Relaxed point defects in BeZnTe2 (Pna21)

Each is one defect in a periodic cell, named by the atoms that it adds and removes. Nearby atoms may have rearranged, and its site needn't be the most stable one. Unless it was free, the lattice is the bulk crystal's, which may come from another functional.

One Te vacancy (Be12Te23Zn12, charge +2), relaxed in r2SCAN:
47
Lattice="-7.1624 0 6.839 0 -8.3065 6.839 7.1624 8.3065 6.839" pbc="T T T"
Te 0.553 0.886 2.419
Be -0.575 -1.074 3.396
Te -0.537 -0.902 5.873
Te 3.109 5.093 5.908
Te -0.693 -5.344 6.077
Te 2.912 1.144 6.106
Te -4.24 1.155 6.06
Te -0.651 3.015 6.094
Zn 0.611 -3.159 6.188
Zn -2.997 -1.034 6.799
Be 0.589 1.042 6.847
Be 4.172 3.104 6.865
Te -3.105 -5.071 9.27
Te 0.528 0.938 9.301
Te -3.092 3.166 9.296
Te 4.067 3.2 9.309
Te -2.939 -1.141 9.448
Te 0.669 5.299 9.443
Te -6.497 -3.048 9.509
Te 4.242 -1.095 9.5
Te 4.258 7.173 9.496
Be 3.009 5.19 10.239
Zn -4.216 -7.285 10.262
Be -4.15 -3.114 10.275
Zn -4.225 1.016 10.337
Zn 2.951 1.059 10.349
Zn -0.597 3.148 10.283
Zn 6.51 3.075 10.258
Zn -0.915 -5.691 10.414
Be 3.588 -3.153 10.441
Be -0.88 -0.575 10.422
Te -4.011 -3.21 12.722
Te -0.525 -0.911 12.736
Te 3.07 5.092 12.699
Te -0.484 7.354 12.705
Te 2.915 1.132 12.947
Te -0.662 3.023 12.914
Be -6.563 -7.283 13.638
Zn 0.626 -3.1 13.643
Be 4.131 3.122 13.648
Be -3.003 -5.21 13.68
Zn -2.969 -1.008 13.717
Zn 4.249 -1.013 13.713
Be 0.584 1.069 13.688
Zn 0.628 5.18 13.684
Te 0.514 0.942 16.13
Be -0.546 -1.038 17.086

One Te vacancy (Be12Te23Zn12, charge -2), relaxed in r2SCAN:
47
Lattice="-7.1624 0 6.839 0 -8.3065 6.839 7.1624 8.3065 6.839" pbc="T T T"
Zn 1.674 0.337 3.516
Be -0.264 -0.991 3.605
Te -0.698 -5.141 5.91
Te 3.066 5.155 5.892
Te -0.541 -0.902 6.03
Te 2.837 1.162 6.044
Te -0.66 3.014 6.029
Te -4.265 1.216 6.121
Be 0.548 -6.989 6.84
Be 4.091 3.13 6.802
Zn 0.666 -3.051 6.933
Be 0.554 1.132 6.95
Zn -3.011 -0.994 6.955
Zn 0.068 -6.158 8.961
Te -2.811 -5.15 9.299
Te 4.042 3.236 9.281
Te 0.477 0.945 9.39
Te -3.201 3.154 9.365
Te 0.637 -3.131 9.543
Te -6.391 -3.027 9.512
Te 4.28 -1.106 9.505
Te 0.691 5.322 9.536
Te -3.022 -1.055 9.564
Te 4.467 7.251 9.555
Zn 6.529 3.146 10.141
Be -3.991 -3.181 10.232
Be 2.997 -3.106 10.224
Zn -4.094 -7.199 10.296
Be -0.614 -1.096 10.266
Zn 2.944 1.026 10.285
Zn -0.75 3.138 10.265
Be 3.08 5.263 10.269
Te -4.06 -3.213 12.725
Te -0.524 -0.926 12.747
Te 3.065 5.134 12.729
Te 2.923 1.171 12.931
Te -0.682 3.078 12.94
Zn 0.565 -3.167 13.706
Zn -3.006 -0.97 13.682
Be 0.571 1.072 13.674
Be 4.157 3.159 13.699
Zn 0.616 5.272 13.712
Be -2.923 -5.14 13.779
Zn 4.227 -1.005 13.753
Te 0.576 0.956 16.142
Be -0.545 -1 17.144
Te -0.479 -0.799 19.638

One Te vacancy (Be12Te23Zn12, charge +1, atomic moments summing to 0.4 μB), relaxed in r2SCAN:
47
Lattice="-7.1624 0 6.839 0 -8.3065 6.839 7.1624 8.3065 6.839" pbc="T T T"
Te 0.517 0.957 2.461
Be -0.575 -1.041 3.403
Te -0.531 -0.935 5.896
Te 3.093 5.09 5.889
Te -0.653 3.011 5.998
Te -0.703 -5.356 6.081
Te -4.251 1.142 6.063
Te 2.907 1.138 6.083
Zn 0.58 -3.182 6.512
Zn -2.988 -1.035 6.838
Be 0.57 1.052 6.821
Be 4.161 3.1 6.849
Te -3.053 -5.084 9.31
Te 0.514 0.893 9.293
Te -3.091 3.163 9.277
Te 4.067 3.199 9.305
Te -6.51 -3.026 9.494
Te -2.94 -1.174 9.476
Te 4.218 -1.125 9.479
Te 0.656 5.274 9.48
Te 4.251 7.163 9.502
Zn -0.515 -5.022 10.15
Zn -4.199 -7.271 10.261
Be -4.177 -3.155 10.262
Zn -4.226 1.003 10.291
Zn 2.948 1.05 10.331
Zn -0.619 3.101 10.275
Zn 6.531 3.101 10.268
Be 3.004 5.183 10.252
Be 3.432 -3.17 10.39
Be -0.813 -0.735 10.389
Te -4.071 -3.234 12.732
Te -0.511 -0.961 12.731
Te 3.073 5.085 12.71
Te -0.496 7.347 12.711
Te 2.905 1.133 12.946
Te -0.667 3.009 12.908
Be -2.984 -5.216 13.65
Be -6.568 -7.295 13.688
Zn 0.615 -3.169 13.684
Zn -2.971 -1.032 13.68
Zn 4.241 -1.025 13.719
Be 0.569 1.046 13.686
Be 4.119 3.12 13.696
Zn 0.624 5.172 13.683
Te 0.504 0.931 16.139
Be -0.571 -1.06 17.093

One Te vacancy (Be12Te23Zn12, charge -1, atomic moments summing to 0.5 μB), relaxed in r2SCAN:
47
Lattice="-7.1624 0 6.839 0 -8.3065 6.839 7.1624 8.3065 6.839" pbc="T T T"
Zn 1.839 0.617 3.399
Be -0.321 -0.992 3.562
Te 3.063 5.138 5.89
Te -0.679 -5.161 6.002
Te -0.515 -0.888 5.981
Te 2.832 1.153 6.019
Te -0.662 3.004 6.016
Te -4.263 1.194 6.132
Be 4.107 3.125 6.794
Zn 0.701 -3.033 6.904
Zn -2.995 -1.01 6.927
Be 0.559 1.134 6.942
Zn -0.02 -5.987 9.185
Te -2.82 -5.181 9.303
Te 4.07 3.224 9.285
Te 0.483 0.939 9.379
Te -3.212 3.125 9.367
Te 0.619 -3.149 9.522
Te -6.366 -3.002 9.511
Te -3.044 -1.058 9.547
Te 4.271 -1.127 9.504
Te 0.681 5.314 9.525
Te 4.439 7.236 9.553
Be 2.989 -3.125 10.227
Zn 6.547 3.158 10.198
Zn -4.136 -7.233 10.296
Be -3.984 -3.18 10.251
Be -0.647 -1.065 10.275
Zn 2.951 1.019 10.285
Zn -0.744 3.129 10.27
Be 3.063 5.225 10.27
Te -4.038 -3.225 12.721
Te -0.529 -0.927 12.742
Te 3.073 5.117 12.73
Te -0.488 7.488 12.802
Te 2.919 1.157 12.932
Te -0.676 3.072 12.939
Be -6.601 -7.049 13.681
Zn 0.564 -3.169 13.692
Zn -3.004 -0.981 13.679
Zn 4.213 -1.016 13.748
Be 0.569 1.072 13.67
Be 4.145 3.136 13.702
Zn 0.619 5.261 13.706
Be -2.927 -5.165 13.772
Te 0.559 0.968 16.145
Be -0.55 -1.005 17.134

One Te vacancy (Be12Te23Zn12, charge -3, atomic moments summing to 0.5 μB), relaxed in r2SCAN:
47
Lattice="-7.1624 0 6.839 0 -8.3065 6.839 7.1624 8.3065 6.839" pbc="T T T"
Zn 0.208 0.888 2.089
Be 0.313 -0.684 3.718
Te 3.031 5.136 5.89
Te -0.686 -5.114 6.007
Te -0.434 -0.845 5.988
Te -0.701 3.022 6.032
Te 2.905 1.216 6.187
Zn -2.954 -0.952 6.841
Be 4.135 3.193 6.881
Zn 0.683 -3.012 6.993
Be 0.554 1.183 6.972
Te -2.876 -5.16 9.301
Te 4.04 3.291 9.334
Te 0.474 1.033 9.406
Te -3.306 3.085 9.369
Te -6.372 -2.866 9.503
Te -2.862 -1.127 9.485
Te 4.198 -1.128 9.501
Te 0.541 5.315 9.502
Te 4.202 7.173 9.511
Te 0.605 -3.082 9.587
Zn -4.175 -7.226 10.204
Be -4.004 -3.204 10.177
Be 2.926 -3.137 10.239
Zn 6.533 3.312 10.244
Be 2.896 5.263 10.243
Be -0.52 -1.051 10.258
Zn 2.935 1.068 10.297
Zn -0.844 3.158 10.263
Zn -4.853 0.484 10.475
Te -4.065 -3.209 12.705
Te 3.049 5.161 12.713
Te -0.527 -0.887 12.751
Te -4.296 -7.118 12.876
Te 2.89 1.204 12.933
Te -0.686 3.134 12.94
Be -6.66 -7.087 13.6
Zn 0.53 -3.166 13.683
Zn -3.002 -0.996 13.689
Be 0.536 1.125 13.696
Be 4.134 3.182 13.725
Zn 0.608 5.348 13.706
Be -2.985 -5.186 13.75
Zn 4.133 -1.002 13.767
Te 0.454 1.046 16.152
Be -0.638 -0.982 17.083
Te -0.577 -0.826 19.533

One Be vacancy (Be11Te24Zn12, charge -2), relaxed in r2SCAN:
47
Lattice="-7.1624 0 6.839 0 -8.3065 6.839 7.1624 8.3065 6.839" pbc="T T T"
Te 0.498 0.904 2.418
Be -0.538 -1.01 3.45
Te -0.495 -0.936 5.909
Te 3.086 5.093 5.873
Te -0.68 -5.303 6.091
Te 2.921 1.139 6.084
Te -4.263 1.178 6.085
Te -0.633 3.027 6.08
Zn 0.557 -3.163 6.821
Zn -2.974 -0.933 6.821
Be 0.581 1.044 6.845
Be 4.158 3.112 6.841
Te -3.071 -5.093 9.286
Te 0.505 0.933 9.312
Te -3.08 3.198 9.292
Te 4.08 3.216 9.302
Te 0.655 -3.053 9.495
Te -6.502 -3.015 9.476
Te 4.241 -1.151 9.473
Te -2.912 -1.128 9.492
Te 0.665 5.271 9.486
Te 4.266 7.172 9.483
Be -4.153 -3.127 10.237
Be 2.999 -3.135 10.246
Zn -4.174 -7.275 10.34
Zn -0.593 -5.296 10.264
Be -0.575 -1.078 10.255
Zn -4.299 1.016 10.265
Zn 2.961 1.025 10.284
Zn -0.639 3.108 10.288
Be 3.017 5.207 10.262
Zn 6.531 3.145 10.354
Te -4.091 -3.228 12.707
Te -0.498 -0.948 12.725
Te 3.062 5.14 12.715
Te -0.495 7.386 12.68
Te 2.919 1.146 12.921
Te -0.656 3.015 12.928
Be -2.985 -5.234 13.633
Be 4.184 3.18 13.635
Zn 0.581 5.262 13.647
Zn 0.641 -3.13 13.692
Zn -2.966 -1.053 13.672
Zn 4.295 -1.037 13.666
Be 0.585 1.044 13.704
Te 0.504 0.942 16.153
Be -0.592 -1.086 17.124

One Be vacancy (Be11Te24Zn12, charge -1, atomic moments summing to 0.7 μB), relaxed in r2SCAN:
47
Lattice="-7.1624 0 6.839 0 -8.3065 6.839 7.1624 8.3065 6.839" pbc="T T T"
Te 0.501 0.901 2.395
Be -0.541 -1 3.449
Te -0.515 -0.946 5.907
Te 3.083 5.094 5.875
Te -0.669 -5.3 6.052
Te 2.906 1.144 6.088
Te -4.255 1.178 6.068
Te -0.653 3.019 6.078
Zn 0.584 -3.162 6.841
Zn -2.981 -0.97 6.849
Be 4.154 3.117 6.843
Be 0.569 1.043 6.856
Te -3.058 -5.088 9.289
Te 0.5 0.936 9.316
Te -3.088 3.2 9.301
Te 4.087 3.216 9.304
Te -6.491 -3.008 9.476
Te 0.653 -3.049 9.5
Te -2.915 -1.124 9.499
Te 4.239 -1.146 9.475
Te 0.67 5.277 9.49
Te 4.265 7.179 9.489
Be -4.143 -3.117 10.242
Be 3.001 -3.131 10.248
Zn -4.183 -7.255 10.309
Zn -0.576 -5.292 10.268
Be -0.576 -1.072 10.259
Zn -4.303 1.021 10.276
Zn 2.954 1.023 10.277
Zn -0.64 3.113 10.283
Zn 6.551 3.142 10.304
Be 3.017 5.206 10.26
Te -4.093 -3.214 12.707
Te -0.508 -0.949 12.726
Te 3.08 5.116 12.716
Te -0.473 7.394 12.68
Te 2.921 1.126 12.917
Te -0.663 3.016 12.922
Be -3.007 -5.204 13.662
Zn 0.634 -3.13 13.692
Zn -2.97 -1.035 13.68
Zn 4.297 -1.046 13.673
Be 0.583 1.042 13.692
Be 4.175 3.125 13.66
Zn 0.591 5.237 13.664
Te 0.509 0.935 16.138
Be -0.596 -1.075 17.114

One interstitial Te atom (Be12Te25Zn12, charge -2), loosely relaxed in r2SCAN:
49
Lattice="-7.1624 0 6.839 0 -8.3065 6.839 7.1624 8.3065 6.839" pbc="T T T"
Te 0.435 0.859 2.467
Be -0.52 -1.118 3.401
Te 3.11 5.14 5.773
Te -0.48 -0.963 5.875
Te -4.224 1.048 6.026
Te -0.609 -5.344 6.108
Te 2.855 1.211 6.102
Te -0.686 3.068 6.135
Be 4.192 3.188 6.791
Zn 0.632 -3.128 6.927
Zn -2.9 -1.042 6.935
Be 0.498 1.079 6.863
Te -3.633 2.872 9.232
Te 0.057 1.04 9.27
Te 4.344 3.27 9.254
Te -3.04 -5.154 9.364
Te 4.429 7.238 9.364
Te -6.456 -3.137 9.49
Te 0.619 -2.994 9.551
Te -2.963 -1.28 9.564
Te 3.537 -0.453 9.565
Te 1.382 5.091 9.59
Zn -4.148 -7.367 10.242
Be 3.12 -2.859 10.161
Zn 2.431 1.696 10.246
Zn -1.171 3.104 10.23
Zn -0.582 -5.204 10.339
Be -4.16 -3.233 10.333
Be -0.636 -1.06 10.343
Be 3.566 5.248 10.284
Zn -4.354 0.742 10.368
Te 3.234 5.092 12.75
Te -0.414 7.303 12.678
Te -4.08 -3.221 12.795
Te -0.558 -0.976 12.818
Te 2.876 1.251 12.907
Te -0.661 2.998 12.858
Zn 4.235 -0.984 13.496
Zn 0.701 5.127 13.641
Be -6.54 -7.341 13.693
Be -3.072 -5.277 13.729
Be 0.564 1.018 13.688
Be 4.203 3.104 13.749
Zn 0.739 -3.113 13.866
Zn -3.064 -0.953 13.922
Te 0.584 0.763 16.126
Te -1.705 -2.845 16.211
Be -0.071 -1.406 17.11
Zn -0.478 2.92 17.145

One interstitial Te atom (Be12Te25Zn12, charge -1, atomic moments summing to 0.6 μB), relaxed in r2SCAN:
49
Lattice="-7.1624 0 6.839 0 -8.3065 6.839 7.1624 8.3065 6.839" pbc="T T T"
Te 0.417 0.906 2.487
Be -0.515 -1.085 3.441
Te 3.11 5.12 5.776
Te -0.455 -0.941 5.92
Te -0.594 -5.335 6.119
Te -4.204 1.063 6.058
Te 2.871 1.229 6.056
Te -0.672 3.076 6.178
Be 4.205 3.16 6.78
Zn 0.633 -3.125 6.936
Zn -2.884 -1.044 6.937
Be 0.539 1.091 6.914
Te 3.113 -0.827 9.156
Te -3.497 2.982 9.246
Te -3.106 -5.173 9.329
Te 4.288 3.156 9.266
Te 0.175 1.118 9.354
Te 4.408 7.177 9.418
Te -6.476 -3.092 9.515
Te 0.452 -3.106 9.57
Te -2.971 -1.207 9.564
Te 1.287 5.129 9.578
Be 2.877 -3.137 10.165
Zn -4.147 -7.376 10.27
Be -4.167 -3.214 10.285
Be -0.634 -1.029 10.316
Zn -4.371 0.858 10.321
Zn 2.652 1.415 10.319
Zn 6.672 2.985 10.338
Zn -0.997 3.321 10.261
Be 3.506 5.157 10.31
Zn -0.721 -5.26 10.396
Te -4.093 -3.265 12.727
Te -0.369 7.339 12.738
Te -0.493 -0.958 12.782
Te 3.232 5.073 12.761
Te 2.948 1.162 12.91
Te -0.623 3.036 12.881
Zn 4.291 -1.053 13.563
Zn -2.999 -1.001 13.625
Be -6.519 -7.305 13.728
Be -3.048 -5.25 13.709
Be 0.603 1.04 13.668
Be 4.223 3.079 13.723
Zn 0.724 5.152 13.695
Zn 0.747 -3.098 13.835
Te 0.597 0.856 16.12
Te -1.708 -2.54 16.308
Be -0.005 -1.236 17.181

One interstitial Be atom (Be13Te24Zn12, charge +1, atomic moments summing to 0.5 μB), loosely relaxed in r2SCAN:
49
Lattice="-7.1624 0 6.839 0 -8.3065 6.839 7.1624 8.3065 6.839" pbc="T T T"
Te 0.5 0.939 2.449
Be -0.56 -1.048 3.411
Te -0.481 -0.938 5.876
Te 3.11 5.1 5.916
Te -0.66 -5.312 6.062
Te -4.237 1.139 6.076
Te 2.924 1.156 6.068
Te -0.632 3.022 6.087
Zn 0.554 -3.139 6.816
Zn -2.941 -1.04 6.821
Be 0.599 1.038 6.844
Be 4.188 3.114 6.844
Te -3.084 -5.107 9.289
Te 0.52 0.932 9.29
Te -3.06 3.185 9.331
Te 4.102 3.223 9.297
Te 0.65 -3.069 9.504
Te -6.505 -3.023 9.482
Te -2.87 -1.133 9.466
Te 4.308 -1.088 9.528
Te 0.689 5.287 9.496
Te 4.268 7.179 9.506
Be -4.155 -3.094 10.036
Zn -4.207 -7.277 10.27
Zn -0.661 -5.235 10.298
Be 3.017 -3.112 10.344
Be -0.551 -1.048 10.251
Zn -4.244 0.964 10.273
Zn 2.942 1.094 10.3
Zn -0.551 3.117 10.287
Zn 6.549 3.094 10.269
Be 3.033 5.195 10.25
Te -4.052 -3.217 12.678
Te -0.458 -0.952 12.704
Te 3.098 5.087 12.705
Te -0.477 7.363 12.716
Te 2.936 1.13 12.922
Te -0.642 3.012 12.907
Be -6.567 -7.268 13.674
Be -2.965 -5.237 13.671
Zn 0.653 -3.121 13.709
Zn 4.25 -1.021 13.718
Zn -2.875 -0.94 13.671
Be 0.608 1.049 13.668
Be 4.159 3.115 13.663
Zn 0.642 5.184 13.672
Be -4.101 -3.008 15.054
Te 0.533 0.948 16.124
Be -0.479 -1.029 17.11

Te in place of one Zn atom (Be12Te25Zn11, charge +2), loosely relaxed in r2SCAN:
48
Lattice="-7.1624 0 6.839 0 -8.3065 6.839 7.1624 8.3065 6.839" pbc="T T T"
Te 0.526 0.939 2.443
Be -0.589 -1.031 3.349
Te -0.609 -0.681 5.81
Te 3.08 5.09 5.877
Te -0.825 -5.583 5.968
Te -4.281 1.166 6.056
Te 2.935 1.169 6.065
Te -0.672 3.032 6.076
Te 0.585 -3.163 6.817
Be 4.177 3.132 6.835
Zn -3.06 -1.016 6.868
Be 0.651 1.115 6.886
Te -3.089 -5.108 9.277
Te 0.513 0.968 9.3
Te -3.075 3.214 9.307
Te 4.06 3.22 9.289
Te -2.917 -1.113 9.473
Te 4.263 -1.124 9.507
Te 0.667 5.293 9.495
Te 4.242 7.175 9.479
Te -6.484 -3.015 9.554
Te 0.652 -3.004 9.712
Zn 6.526 3.089 10.148
Be -4.114 -3.113 10.201
Be 3.008 5.196 10.244
Zn -4.221 -7.288 10.257
Zn -0.678 -5.28 10.281
Be 3.087 -3.11 10.269
Be -0.618 -0.958 10.256
Zn -4.204 1.042 10.276
Zn 2.957 1.032 10.271
Zn -0.614 3.143 10.283
Te -3.764 -3.198 12.648
Te -0.499 -0.934 12.708
Te 3.095 5.092 12.707
Te -0.515 7.301 12.727
Te 2.874 1.118 12.898
Te -0.656 3.025 12.912
Be -6.563 -7.375 13.686
Be -2.987 -5.253 13.722
Zn 0.648 -3.097 13.719
Zn 4.187 -1.028 13.687
Be 0.565 1.06 13.663
Be 4.054 3.08 13.675
Zn 0.649 5.151 13.722
Zn -2.91 -0.925 13.75
Te 0.513 0.92 16.113
Be -0.559 -1.055 17.095

Te in place of one Be atom (Be11Te25Zn12, charge +2), loosely relaxed in r2SCAN:
48
Lattice="-7.1624 0 6.839 0 -8.3065 6.839 7.1624 8.3065 6.839" pbc="T T T"
Te 0.51 0.962 2.806
Be -0.622 -1.13 3.446
Te 3.073 5.049 5.848
Te -0.858 -4.907 5.945
Te -0.486 -0.919 5.896
Te -3.748 1.126 5.964
Te 2.918 1.134 6.1
Te -0.59 3.093 6.088
Be 0.588 1.083 6.847
Be 4.151 3.102 6.838
Zn 0.74 -2.999 6.902
Zn -2.88 -1.175 6.939
Te -3.095 -5.088 9.277
Te 0.503 0.946 9.288
Te -3.071 3.224 9.305
Te 4.035 3.205 9.284
Te -6.485 -3.01 9.486
Te 0.677 -2.996 9.499
Te -2.898 -1.159 9.526
Te 4.227 -1.144 9.451
Te 0.663 5.263 9.471
Te 4.244 7.137 9.471
Zn 6.489 3.137 10.136
Zn -4.176 -7.298 10.18
Be 3.017 -3.115 10.246
Be 2.982 5.181 10.23
Zn -0.693 -5.052 10.316
Be -4.156 -3.129 10.262
Be -0.552 -1.031 10.266
Zn -4.063 1.039 10.33
Zn 2.944 1.008 10.266
Zn -0.615 3.099 10.276
Te -0.753 7.022 12.601
Te -4.054 -3.236 12.704
Te -0.504 -0.937 12.723
Te 3.011 5.127 12.693
Te 2.891 1.15 12.91
Te -0.682 2.95 12.915
Te -6.558 -7.24 13.639
Be -2.891 -5.103 13.72
Zn 0.668 -3.058 13.69
Zn 4.032 -1.055 13.712
Zn -2.949 -1.04 13.67
Be 0.567 1.018 13.703
Be 4.025 3.152 13.68
Zn 0.609 5.061 13.724
Te 0.499 0.935 16.191
Be -0.609 -1.101 16.994

Te in place of one Be atom (Be11Te25Zn12, charge +1, atomic moments summing to 0.6 μB), loosely relaxed in r2SCAN:
48
Lattice="-7.1624 0 6.839 0 -8.3065 6.839 7.1624 8.3065 6.839" pbc="T T T"
Te 0.447 0.864 2.921
Be -0.652 -1.214 3.507
Te -0.955 -4.868 5.84
Te 3.099 5.069 5.846
Te -0.473 -0.923 5.939
Te -3.723 1.075 5.883
Te 2.94 1.11 6.127
Te -0.559 3.125 6.136
Be 4.147 3.103 6.829
Zn 0.687 -3.05 6.89
Zn -2.895 -1.2 6.922
Be 0.596 1.089 6.855
Te -3.081 -5.104 9.256
Te 0.482 0.922 9.299
Te -3.095 3.172 9.288
Te 4.019 3.187 9.272
Te -6.487 -3.029 9.446
Te 4.241 7.097 9.448
Te 0.662 -3.049 9.5
Te -2.923 -1.171 9.52
Te 4.225 -1.172 9.471
Te 0.64 5.263 9.491
Zn -4.177 -7.327 10.119
Zn 6.503 3.115 10.077
Be 3.009 -3.152 10.241
Be 2.965 5.164 10.229
Be -4.165 -3.159 10.252
Be -0.572 -1.073 10.256
Zn 2.928 0.988 10.253
Zn -0.641 3.087 10.276
Zn -0.684 -5.125 10.364
Zn -4.13 1.006 10.357
Te -0.607 7.28 12.634
Te -4.073 -3.276 12.705
Te -0.512 -0.938 12.71
Te 2.966 5.12 12.688
Te 2.88 1.124 12.896
Te -0.685 2.993 12.911
Be -2.87 -5.163 13.685
Zn 0.703 -3.025 13.714
Zn -2.944 -1.085 13.69
Zn 4.162 -1.045 13.663
Be 0.554 1.035 13.673
Be 3.99 3.148 13.651
Zn 0.539 5.188 13.658
Te -6.293 -6.71 13.878
Te 0.498 0.912 16.141
Be -0.61 -1.093 17.048

Zn in place of one Te atom (Be12Te23Zn13, charge -2), relaxed in r2SCAN:
48
Lattice="-7.1624 0 6.839 0 -8.3065 6.839 7.1624 8.3065 6.839" pbc="T T T"
Zn 0.247 0.787 1.959
Be -0.172 -1.038 3.499
Zn 1.263 0.855 4.042
Te 3.07 5.136 5.865
Te -0.665 -5.24 5.972
Te -0.536 -0.951 5.983
Te -4.266 1.144 6.067
Te 2.826 1.145 6.135
Te -0.708 3.047 6.135
Be 4.11 3.144 6.807
Zn 0.654 -3.118 6.894
Zn -3.007 -1.021 6.977
Be 0.51 1.087 6.988
Te -2.814 -5.137 9.307
Te 4.098 3.225 9.279
Te 0.456 0.992 9.408
Te -3.226 3.155 9.357
Te -6.382 -3.1 9.453
Te 0.682 -2.917 9.512
Te 4.273 -1.105 9.453
Te 0.726 5.292 9.478
Te 4.481 7.205 9.507
Te -3.03 -1.044 9.573
Zn -0.061 -5.4 10.198
Be -3.997 -3.173 10.189
Be 3.035 -3.088 10.209
Be -0.674 -1.027 10.247
Zn 6.582 3.108 10.201
Zn -0.771 3.188 10.229
Zn -4.05 -7.25 10.276
Zn 2.95 1.037 10.273
Be 3.107 5.24 10.254
Te -4.08 -3.235 12.687
Te -0.533 -0.93 12.73
Te 3.096 5.101 12.716
Te 2.93 1.145 12.922
Te -0.691 3.044 12.898
Be -6.656 -7.244 13.507
Zn 0.602 -3.129 13.693
Zn -3.01 -1.038 13.652
Zn 4.262 -1.028 13.714
Be 0.573 1.062 13.664
Be 4.196 3.123 13.692
Zn 0.622 5.226 13.651
Be -3.033 -5.168 13.773
Te 0.61 0.929 16.116
Be -0.545 -1.059 17.004
Te -0.515 -0.952 19.431

Zn in place of one Te atom (Be12Te23Zn13, charge -4), relaxed in r2SCAN:
48
Lattice="-7.1624 0 6.839 0 -8.3065 6.839 7.1624 8.3065 6.839" pbc="T T T"
Zn 0.286 0.413 2.041
Zn 2.158 1.078 3.293
Be -0.587 -0.966 3.475
Te -0.491 -0.908 5.934
Te 3.116 5.125 5.878
Te -4.206 1.188 6.035
Te -0.64 3.037 6.022
Te -0.64 -5.267 6.056
Te 2.92 1.195 6.093
Zn 0.631 -3.083 6.928
Be 0.591 1.11 6.878
Be 4.142 3.119 6.888
Zn -2.923 -0.962 6.96
Te -3.02 -5.018 9.303
Te 0.496 0.941 9.338
Te -3.106 3.219 9.302
Te 4.09 3.255 9.34
Te 0.703 -3.054 9.545
Te -6.533 -2.944 9.524
Te 4.259 -1.101 9.473
Te 0.637 5.239 9.505
Te 4.214 7.144 9.533
Te -2.894 -1.05 9.564
Zn -0.104 -5.864 10.015
Zn -4.106 -7.188 10.241
Be -4.144 -3.064 10.195
Be 3.03 -3.103 10.212
Be -0.541 -1.115 10.235
Zn 2.953 1.057 10.269
Zn -0.71 3.09 10.27
Zn 6.621 3.148 10.269
Be 2.954 5.217 10.283
Te -4.083 -3.19 12.698
Te -0.489 -0.944 12.736
Te 3.087 5.143 12.745
Te 2.938 1.161 12.93
Te -0.652 3.049 12.946
Be -6.52 -7.202 13.708
Be -2.946 -5.144 13.702
Zn 0.632 -3.169 13.693
Zn -2.991 -0.974 13.656
Zn 4.275 -1.017 13.746
Be 0.587 1.046 13.698
Be 4.173 3.16 13.724
Zn 0.617 5.279 13.736
Te 0.54 0.901 16.14
Be -0.582 -1.09 17.062
Te -0.486 -0.894 19.492

Zn in place of one Te atom (Be12Te23Zn13, charge +1, atomic moments summing to 0.5 μB), relaxed in r2SCAN:
48
Lattice="-7.1624 0 6.839 0 -8.3065 6.839 7.1624 8.3065 6.839" pbc="T T T"
Te 0.561 0.904 2.412
Be -0.572 -1.068 3.384
Te -0.518 -0.935 5.84
Te 3.117 5.093 5.927
Te -0.677 -5.291 6.068
Te 2.907 1.131 6.083
Te -4.252 1.153 6.061
Te -0.66 3.041 6.087
Zn -2.956 -1.016 6.798
Be 0.56 1.026 6.803
Zn 0.532 -3.107 6.892
Be 4.166 3.093 6.856
Te -3.085 -5.072 9.266
Zn 1.114 -2.878 9.276
Te 0.511 0.898 9.278
Te -3.108 3.215 9.294
Te 4.084 3.204 9.304
Te -6.5 -3.038 9.478
Te -2.921 -1.16 9.455
Te 4.258 -1.128 9.49
Te 0.663 5.281 9.478
Te 4.253 7.178 9.485
Be 3.014 5.187 10.241
Zn -4.21 -7.276 10.266
Be -4.174 -3.12 10.278
Zn -4.188 1.032 10.3
Zn 2.971 1.032 10.289
Zn -0.639 3.125 10.265
Zn 6.536 3.101 10.278
Zn -0.819 -5.55 10.366
Be 3.162 -3.107 10.388
Be -0.776 -0.754 10.368
Te -4.125 -3.215 12.728
Te -0.519 -0.949 12.724
Te 3.083 5.098 12.698
Te -0.493 7.356 12.703
Te 2.908 1.129 12.911
Te -0.667 3.017 12.896
Be -6.591 -7.255 13.624
Be 4.151 3.109 13.63
Be -3.035 -5.176 13.664
Zn 0.668 -3.106 13.685
Zn -2.987 -1.054 13.696
Zn 4.237 -1.014 13.701
Be 0.578 1.052 13.666
Zn 0.633 5.177 13.677
Te 0.517 0.946 16.121
Be -0.549 -1.045 17.091

Zn in place of one Te atom (Be12Te23Zn13, charge -3, atomic moments summing to 0.5 μB), loosely relaxed in r2SCAN:
48
Lattice="-7.1624 0 6.839 0 -8.3065 6.839 7.1624 8.3065 6.839" pbc="T T T"
Zn 0.122 0.734 1.975
Be -0.186 -0.941 3.487
Zn 1.648 0.692 3.765
Te -0.502 -0.911 5.948
Te 3.079 5.125 5.872
Te -0.663 -5.244 6.001
Te -4.245 1.163 6.034
Te -0.681 3.044 6.105
Te 2.878 1.175 6.15
Zn 0.632 -3.088 6.899
Zn -2.963 -0.996 6.941
Be 0.553 1.102 6.947
Be 4.135 3.141 6.853
Te -2.879 -5.101 9.314
Te -3.219 3.153 9.331
Te 4.07 3.24 9.311
Te 0.46 0.983 9.384
Te -6.443 -3.051 9.48
Te 0.68 -2.954 9.527
Te 4.256 -1.106 9.481
Te 0.651 5.27 9.492
Te 4.349 7.144 9.519
Te -2.99 -1.045 9.551
Zn -4.074 -7.248 10.232
Zn 0.04 -5.558 10.204
Be -4.057 -3.145 10.184
Be 3.025 -3.105 10.212
Be -0.636 -1.046 10.243
Zn 6.558 3.137 10.232
Zn -0.788 3.153 10.232
Zn 2.935 1.048 10.281
Be 2.997 5.228 10.264
Te -4.087 -3.207 12.693
Te -0.524 -0.929 12.736
Te 3.083 5.115 12.729
Te 2.926 1.151 12.932
Te -0.675 3.056 12.911
Be -6.603 -7.231 13.563
Be -3.012 -5.158 13.742
Zn 0.609 -3.139 13.694
Zn -3.002 -1.005 13.678
Zn 4.249 -1.032 13.741
Be 0.57 1.066 13.678
Be 4.18 3.138 13.715
Zn 0.616 5.255 13.689
Te 0.558 0.939 16.129
Be -0.572 -1.063 17.034
Te -0.517 -0.926 19.458
